Relaxed surfaces of Ba11In6O3 (I4/mcm)

Miller indices refer to the conventional cell with roughly a = 15.6 Å, c = 11.2 Å. A slab's termination, or an adsorbate's site, needn't be the most stable one. Unless it was free, the lattice is the bulk crystal's, which may come from another functional.

A (001) slab with N added as an adsorbate (44 Ba, 24 In, 1 N and 12 O atoms), relaxed in RPBE with the first 58 atoms held:
81
Lattice="15.8429 0 0 0 15.8429 0 0 0 26.6216" pbc="T T F"
Ba 13.605 2.033 6.699
Ba 2.033 2.237 6.699
Ba 9.954 5.684 6.699
Ba 5.684 5.889 6.699
Ba 10.159 9.954 6.699
Ba 5.889 10.159 6.699
Ba 13.81 13.605 6.699
Ba 2.237 13.81 6.699
O 0 0 6.904
O 7.921 7.921 6.904
O 4.28 3.642 7.033
O 12.201 4.28 7.033
O 3.642 11.563 7.033
O 11.563 12.201 7.033
Ba 6.03 1.891 7.175
Ba 13.951 6.03 7.175
Ba 1.891 9.813 7.175
Ba 9.813 13.951 7.175
Ba 0 0 9.386
In 8.987 1.066 9.422
In 1.066 6.856 9.422
Ba 7.921 7.921 9.386
In 14.777 8.987 9.422
In 6.856 14.777 9.422
In 3.817 0.022 9.47
Ba 11.57 3.649 9.508
In 15.821 3.817 9.47
In 7.9 4.105 9.47
Ba 3.649 4.273 9.508
In 4.105 7.943 9.47
In 11.738 7.9 9.47
Ba 12.194 11.57 9.508
In 7.943 11.738 9.47
In 0.022 12.026 9.47
Ba 4.273 12.194 9.508
In 12.026 15.821 9.47
Ba 5.929 1.993 11.773
Ba 13.85 5.929 11.773
Ba 1.993 9.914 11.773
Ba 9.914 13.85 11.773
O 0 0 12.348
Ba 2.001 2.001 12.348
Ba 13.842 2.001 12.348
O 3.961 3.961 12.348
O 11.882 3.961 12.348
Ba 5.921 5.921 12.348
Ba 9.922 5.921 12.348
O 7.921 7.921 12.348
Ba 5.921 9.922 12.348
Ba 9.922 9.922 12.348
O 3.961 11.882 12.348
O 11.882 11.882 12.348
Ba 2.001 13.842 12.348
Ba 13.842 13.842 12.348
Ba 9.914 1.993 12.923
Ba 1.993 5.929 12.923
Ba 13.85 9.914 12.923
Ba 5.929 13.85 12.923
In 7.759 4.027 14.912
In 0.097 3.858 14.999
In 4.065 7.893 14.984
In 11.781 8.003 14.998
In 7.884 11.776 14.987
In 15.794 11.974 14.984
In 3.793 15.718 15.032
In 11.998 15.732 14.955
Ba 4.239 3.59 15.143
Ba 3.63 11.565 15.133
Ba 11.536 12.16 15.131
Ba 15.828 0.003 15.186
N 9.811 3.36 15.212
Ba 12.121 4.293 15.161
In 14.746 6.818 15.238
Ba 7.911 7.993 15.181
In 9.03 14.734 15.218
In 6.661 1.044 15.256
In 1.135 9.061 15.283
Ba 9.597 1.875 17.098
Ba 1.665 6.278 17.287
Ba 14.182 9.575 17.287
Ba 6.305 14.13 17.297

A (110) slab (44 Ba, 24 In and 12 O atoms), relaxed in r2SCAN with the first 32 atoms held:
80
Lattice="12.2991 0 0 2.0815 19.9567 0 0 0 26.7477" pbc="T T F"
Ba 5.909 0.47 11.05
Ba 11.022 2.495 11.088
Ba 3.836 4.519 11.05
Ba 8.468 7.484 11.088
Ba 13.099 10.448 11.05
Ba 5.913 12.473 11.088
Ba 11.026 14.498 11.05
Ba 3.359 17.462 11.088
In 2.318 7.484 12.365
In 9.508 17.462 12.365
Ba 0.38 0.195 13.801
Ba 8.839 0.784 13.801
In 3.594 1.84 13.801
O 11.022 2.495 13.801
In 6.151 3.149 13.801
Ba 0.906 4.205 13.801
Ba 9.365 4.795 13.801
Ba 5.803 6.713 13.801
O 8.468 7.484 13.801
Ba 11.132 8.255 13.801
Ba 7.57 10.173 13.801
Ba 3.73 10.762 13.801
In 10.784 11.818 13.801
O 5.913 12.473 13.801
In 13.341 13.127 13.801
Ba 8.096 14.184 13.801
Ba 4.256 14.773 13.801
Ba 12.994 16.691 13.801
O 3.359 17.462 13.801
Ba 6.023 18.233 13.801
In 2.318 7.484 15.237
In 9.508 17.462 15.237
Ba 4.876 2.45 7.832
Ba 9.208 13.72 7.937
Ba 3.008 11.323 8.217
Ba 8.591 1.395 8.296
Ba 1.203 3.599 8.306
Ba 6.111 6.158 8.288
Ba 10.991 9.042 8.254
Ba 13.264 16.003 8.267
Ba 5.696 18.706 8.268
Ba 9.826 5.127 8.387
Ba 6.841 10.169 8.394
Ba 4.899 14.773 8.423
Ba 14.312 19.871 8.395
O 6.097 0.204 8.531
O 11.052 2.403 8.538
O 3.659 4.664 8.524
O 8.422 7.222 8.542
O 5.461 12.28 8.516
O 10.811 15.334 8.549
O 3.369 17.558 8.529
O 1.081 9.612 8.619
Ba 2.31 7.41 8.679
Ba 9.514 17.611 8.694
In 7.095 16.199 10.842
In 2.327 1.162 10.907
In 7.425 3.797 10.912
In 12.167 6.214 10.885
In 4.73 8.71 10.87
In 9.443 11.183 10.882
In 11.986 18.744 10.893
In 2.358 13.805 10.967
In 2.409 1.081 16.386
In 7.472 3.665 16.389
In 9.46 11.305 16.389
In 2.228 13.877 16.386
In 7.107 16.229 16.442
In 11.916 18.682 16.443
Ba 11.063 2.525 16.6
Ba 3.958 4.302 16.622
In 12.183 6.251 16.572
Ba 8.467 7.486 16.63
In 4.752 8.723 16.572
Ba 12.97 10.662 16.616
Ba 5.87 12.442 16.608
Ba 3.358 17.457 16.573
Ba 5.976 0.342 16.913
Ba 10.959 14.627 16.907
Ba 2.318 7.489 18.675

A (110) slab (22 Ba, 12 In and 6 O atoms), relaxed in r2SCAN with the first 19 atoms held:
40
Lattice="11.2101 0 0 5.6051 10.9477 0 0 0 24.5246" pbc="T T F"
In 5.605 2.667 10.977
In 11.21 2.65 10.994
In 5.605 8.28 10.977
In 11.21 8.298 10.994
Ba 2.803 0 11.088
Ba 8.408 0 11.088
Ba 8.935 5.474 11.05
Ba 13.485 5.474 11.05
In 5.605 5.474 12.365
O 2.803 0 13.801
O 8.408 0 13.801
Ba 11.21 0.427 13.801
Ba 3.33 2.723 13.801
Ba 7.88 2.723 13.801
In 11.21 4.038 13.801
In 11.21 6.91 13.801
Ba 7.88 8.225 13.801
Ba 14.54 8.225 13.801
Ba 11.21 10.521 13.801
Ba 11.21 5.474 7.835
Ba 2.712 2.743 8.288
Ba 8.498 2.743 8.288
Ba 8.498 8.204 8.288
Ba 13.922 8.204 8.288
Ba 5.605 0.052 8.444
Ba 5.605 10.896 8.444
O 2.803 0 8.537
O 8.408 0 8.537
O 8.586 5.474 8.516
O 13.835 5.474 8.516
Ba 5.605 5.474 8.76
In 5.605 5.474 15.266
In 11.21 2.663 16.39
In 5.605 2.769 16.432
In 5.605 8.178 16.432
In 11.21 8.285 16.39
Ba 2.803 0 16.579
Ba 8.408 0 16.579
Ba 8.9 5.474 16.834
Ba 13.52 5.474 16.834

A (001) slab (44 Ba, 24 In and 12 O atoms), relaxed in r2SCAN with the first 22 atoms held:
80
Lattice="15.4823 0 0 0 15.4823 0 0 0 26.4825" pbc="T T F"
Ba 5.796 1.945 12.977
Ba 13.537 5.796 12.977
Ba 1.945 9.686 12.977
Ba 9.686 13.537 12.977
O 0 0 13.505
Ba 1.953 1.953 13.505
Ba 13.53 1.953 13.505
O 3.871 3.871 13.505
O 11.612 3.871 13.505
Ba 5.789 5.789 13.505
Ba 9.694 5.789 13.505
O 7.741 7.741 13.505
Ba 5.789 9.694 13.505
Ba 9.694 9.694 13.505
O 3.871 11.612 13.505
O 11.612 11.612 13.505
Ba 1.953 13.53 13.505
Ba 13.53 13.53 13.505
Ba 9.686 1.945 14.033
Ba 1.945 5.796 14.033
Ba 13.537 9.686 14.033
Ba 5.796 13.537 14.033
Ba 13.32 1.98 7.974
Ba 1.98 2.162 7.974
Ba 9.721 5.579 7.974
Ba 5.579 5.761 7.974
Ba 9.903 9.721 7.974
Ba 5.761 9.903 7.974
Ba 13.502 13.32 7.974
Ba 2.162 13.502 7.974
O 0 0 8.153
O 7.741 7.741 8.153
O 4.196 3.545 8.265
O 11.937 4.196 8.265
O 3.545 11.287 8.265
O 11.287 11.937 8.265
Ba 5.929 1.812 8.375
Ba 13.67 5.929 8.375
Ba 1.812 9.554 8.375
Ba 9.554 13.67 8.375
Ba 0 0 10.648
In 8.781 1.04 10.616
In 1.04 6.702 10.616
Ba 7.741 7.741 10.648
In 14.443 8.781 10.616
In 6.702 14.443 10.616
In 3.763 0.004 10.678
Ba 11.331 3.59 10.711
In 15.478 3.763 10.678
In 7.737 3.978 10.678
Ba 3.59 4.151 10.711
In 3.978 7.745 10.678
In 11.504 7.737 10.678
Ba 11.893 11.331 10.711
In 7.745 11.504 10.678
In 0.004 11.72 10.678
Ba 4.151 11.893 10.711
In 11.72 15.478 10.678
In 11.669 0.034 16.095
In 0.034 3.814 16.095
In 7.775 3.928 16.095
In 3.928 7.707 16.095
In 11.555 7.775 16.095
In 7.707 11.555 16.095
In 15.449 11.669 16.095
In 3.814 15.449 16.095
Ba 0 0 16.347
Ba 4.183 3.558 16.257
Ba 11.924 4.183 16.257
Ba 7.741 7.741 16.347
Ba 3.558 11.299 16.257
Ba 11.299 11.924 16.257
In 6.662 1.079 16.397
In 14.404 6.662 16.397
In 1.079 8.82 16.397
In 8.82 14.404 16.397
Ba 9.4 1.659 18.384
Ba 1.659 6.082 18.384
Ba 13.824 9.4 18.384
Ba 6.082 13.824 18.384

A (101) slab (44 Ba, 24 In and 12 O atoms), relaxed in r2SCAN with the first 42 atoms held:
80
Lattice="12.2991 0 0 2.5544 12.0309 0 0 0 33.9598" pbc="T T F"
Ba 13.576 8.484 12.44
Ba 11.118 11.518 12.44
Ba 3.46 5.306 12.872
Ba 11.919 5.062 13.408
In 2.374 1.907 13.52
In 9.94 8.036 13.65
O 13.576 10.996 13.585
Ba 7.427 11.385 13.762
Ba 6.39 7.679 14.298
Ba 11.022 1.478 14.73
Ba 3.735 10.475 14.73
Ba 8.358 4.266 15.153
In 4.872 2.64 15.259
In 7.371 0.847 15.848
O 11.022 3.946 15.855
In 2.374 7.046 15.862
O 6.15 9.962 15.855
Ba 12.299 9.962 15.855
In 4.872 5.253 16.451
Ba 1.387 3.627 16.557
Ba 11.022 6.415 16.98
Ba 8.564 9.449 16.98
Ba 3.355 0.214 17.412
Ba 4.872 8.539 17.948
O 11.022 8.927 18.125
In 14.658 11.888 18.06
In 7.371 5.986 18.19
Ba 10.125 2.831 18.302
Ba 6.284 2.587 18.838
Ba 13.48 8.406 19.27
Ba 11.022 11.44 19.27
Ba 3.355 5.22 19.693
In 1.04 2.149 19.799
O 8.468 1.877 20.395
In 12.104 4.965 20.388
O 3.595 7.893 20.395
Ba 9.745 7.893 20.395
In 7.386 10.821 20.402
In 3.596 1.606 20.991
Ba 3.836 10.565 21.097
Ba 8.468 4.346 21.52
Ba 6.01 7.38 21.52
Ba 11.931 0.597 7.726
Ba 8.11 4.683 8.485
Ba 7.535 0.59 8.977
Ba 3.007 7.289 9.199
In 4.746 4.083 9.261
In 12.48 10.041 9.333
O 1.215 1.082 9.365
Ba 11.509 6.713 9.784
Ba 3.592 0.478 10.005
Ba 1.276 3.501 10.185
Ba 8.517 9.309 10.549
In 6.128 6.487 10.675
O 8.783 11.984 11.041
In 9.942 2.943 11.09
O 13.567 6.124 11.148
In 4.983 9.164 11.429
Ba 2.596 11.979 11.429
In 8.719 5.821 11.864
Ba 6.382 2.689 11.998
Ba 10.626 1.124 21.821
Ba 6.816 0.938 22.547
In 4.849 3.845 22.578
Ba 2.25 7.253 22.665
In 11.985 9.829 22.71
O 8.264 6.717 22.892
Ba 1.364 3.637 23.556
Ba 8.38 9.323 23.782
Ba 10.926 6.281 23.974
In 14.473 10.374 24.544
O 13.368 5.954 24.607
Ba 3.597 0.248 24.721
In 4.743 8.854 24.686
O 8.571 11.696 24.703
In 9.568 3.01 24.8
Ba 6.889 5.616 24.816
In 11.597 1.137 25.287
Ba 10.802 11.668 25.799
Ba 1.977 7.146 26.395

A (211) slab (44 Ba, 24 In and 12 O atoms), relaxed in r2SCAN with the first 27 atoms held:
80
Lattice="12.2991 0 0 4.6359 18.544 0 0 0 27.5555" pbc="T T F"
In 9.925 7.047 11.664
In 6.151 12.236 11.962
Ba 11.118 3.434 12.305
Ba 8.468 17.336 12.331
Ba 5.909 8.45 12.6
Ba 13.205 13.089 12.585
Ba 7.427 4.702 12.703
Ba 9.365 13.564 12.933
O 1.277 4.45 13.048
In 4.816 18.434 12.997
In 2.359 9.013 13.081
In 14.617 16.583 13.362
Ba 3.735 5.465 13.791
Ba 11.022 10.107 13.765
Ba 8.463 1.208 14.05
Ba 5.803 15.113 14.065
In 4.913 1.836 14.441
O 6.15 6.463 14.521
Ba 12.299 6.463 14.521
O 8.468 15.735 14.521
In 7.386 11.09 14.6
Ba 3.836 11.718 14.991
Ba 11.132 16.358 14.976
Ba 1.277 2.819 15.277
Ba 8.564 7.461 15.25
In 14.617 14.887 15.68
In 9.94 3.914 15.961
Ba 14.394 15.894 7.586
Ba 11.336 6.818 8.106
Ba 5.718 12.129 8.281
Ba 3.59 8.112 8.596
In 14.556 12.45 8.807
Ba 9.639 17.189 8.796
O 13.448 7.693 8.934
In 12.126 3.169 8.966
O 15.894 16.964 9.017
Ba 5.822 18.126 9.074
Ba 8.631 3.734 9.154
Ba 11.07 13.328 9.49
In 7.447 7.068 9.688
In 7.57 14.481 10.068
O 3.823 0.256 10.184
In 5.102 5.219 10.229
Ba 12.735 9.784 10.254
Ba 9.941 0.203 10.414
Ba 8.828 10.311 10.575
Ba 4.033 15.025 10.678
Ba 13.696 5.966 10.863
Ba 6.097 1.583 10.991
In 3.664 11.022 11.075
Ba 2.523 2.363 11.384
O 8.562 2.519 11.447
In 12.097 16.371 11.373
O 10.966 11.727 11.517
Ba 7.604 17.867 15.936
In 12.177 12.941 16
O 11.058 8.249 16.163
Ba 4.881 8.368 16.198
Ba 15.998 18.255 16.337
Ba 6.449 4.521 16.551
Ba 13.635 9.265 16.77
In 6.242 0.786 16.947
Ba 8.432 14.172 17.107
O 3.483 10.664 17.253
In 4.671 14.972 17.541
In 2.214 5.591 17.551
Ba 9.72 10.574 17.604
In 8.838 1.765 17.718
O 1.225 1.058 17.814
Ba 10.856 6.722 18.142
O 8.093 12.113 18.301
Ba 14.611 12.549 18.45
Ba 5.931 11.298 18.646
Ba 3.57 2.332 18.657
In 7.212 7.601 18.667
Ba 13.025 16.865 18.663
In 9.551 17.414 18.717
Ba 11.988 2.808 18.78
In 4.563 6.439 19.017
Ba 6.007 17.586 19.438

A (111) slab (66 Ba, 36 In and 18 O atoms), relaxed in r2SCAN with the first 51 atoms held:
120
Lattice="19.1147 0 0 -6.5744 17.9485 0 0 0 27.2604" pbc="T T F"
Ba 2.89 4.658 11.528
Ba 0 0 11.834
Ba 15.89 2.253 11.816
Ba 12.937 4.837 11.834
In 15.005 7.797 11.834
Ba 6.27 8.974 11.834
In -2.465 10.151 11.834
Ba 3.045 11.228 11.816
Ba -0.397 13.111 11.834
Ba 9.495 6.721 11.851
Ba -3.349 15.695 11.851
Ba 9.65 13.29 12.139
Ba 6.029 2.465 12.192
Ba -0.377 6.941 12.212
In 3.805 17.374 12.861
Ba 9.799 3.187 13.423
Ba 0.073 16.626 13.423
In 3.045 1.105 13.742
In 6.28 5.734 13.742
In 9.316 10.1 13.73
In 12.53 14.702 13.73
O 17.471 1.148 13.792
Ba -0.062 3.412 13.792
In 15.818 5.536 13.841
O 1.491 5.635 13.792
O 11.049 5.635 13.792
Ba 3.045 7.859 13.792
O 4.627 10.123 13.792
In -0.063 10.166 13.841
Ba 6.208 12.386 13.792
O -1.796 14.61 13.792
O 7.762 14.61 13.792
Ba 9.315 16.833 13.792
In 12.782 1.171 13.854
In 2.993 14.518 13.854
Ba 12.299 8.084 14.16
Ba -3.665 12.594 14.16
In 11.718 11.846 14.722
Ba 3.36 4.33 15.371
Ba -3.046 8.806 15.391
Ba 5.873 15.929 15.444
In 5.448 1.12 15.75
Ba 15.827 2.297 15.75
In 7.093 3.474 15.75
Ba 12.602 4.55 15.732
Ba 9.161 6.434 15.75
Ba 2.983 11.271 15.75
Ba -0.242 13.524 15.732
Ba -3.195 16.108 15.75
Ba 19.053 0.043 15.767
Ba 6.208 9.018 15.767
Ba 0.04 0.034 8.062
Ba 15.61 1.798 8.065
Ba 12.637 4.313 8.068
Ba 9.513 6.692 8.094
Ba 6.252 8.925 8.062
Ba 3.376 11.647 8.065
Ba -0.007 13.573 8.068
Ba 9.189 13.612 8.138
In 5.581 14.365 8.074
Ba -3.316 15.689 8.094
In 7.241 16.742 8.074
Ba 6.717 1.985 8.235
Ba 15.196 9.416 8.351
In 0.76 6.146 9.026
Ba 16.287 5.447 9.384
Ba 0.183 9.756 9.384
O 14.228 3.255 9.635
O 7.874 7.837 9.633
O 1.533 12.443 9.635
O -4.955 16.834 9.633
In 9.48 3.573 9.818
In 12.538 7.648 9.774
In -3.173 12.519 9.774
In -0.398 16.792 9.818
Ba 3.24 1.339 9.901
O 5.097 3.116 9.897
In -0.094 3.238 9.894
Ba 6.128 5.471 9.901
In 3.197 7.949 9.894
Ba 9.631 10.199 9.88
O 10.783 12.499 9.928
Ba 12.546 14.371 9.88
In 6.341 12.09 9.96
In 9.639 16.811 9.96
Ba 12.231 1.144 10.209
Ba 2.829 15.044 10.209
In 8.707 0.594 10.751
Ba 12.971 10.97 11.343
Ba 6.578 15.437 11.565
Ba 9.04 13.716 15.998
Ba -0.155 6.786 16.207
Ba 9.524 0.023 16.405
In 13.251 10.775 16.936
O 14.253 3.451 17.373
O 7.851 7.906 17.415
O 1.358 12.352 17.373
In 5.993 12.492 17.38
O -5.028 16.831 17.415
In 9.142 16.999 17.38
In 0.088 3.421 17.489
In 9.552 3.408 17.463
In 3.088 7.715 17.489
In 12.76 7.821 17.52
In -3.26 12.252 17.52
In -0.219 16.782 17.463
O -1.992 8.069 17.586
Ba 9.525 9.733 17.681
Ba 12.947 14.631 17.681
O 4.786 16.688 17.708
Ba 12.834 1.514 18.044
Ba 15.698 5.361 18.016
Ba 0.061 10.338 18.016
Ba 2.688 14.351 18.044
Ba 2.558 0.851 18.428
Ba 6.351 6.28 18.428
In 2.113 5.201 18.561
Ba 6.896 1.859 19.012
Ba 15.561 9.161 19.14
Ba 6.337 15.605 19.185
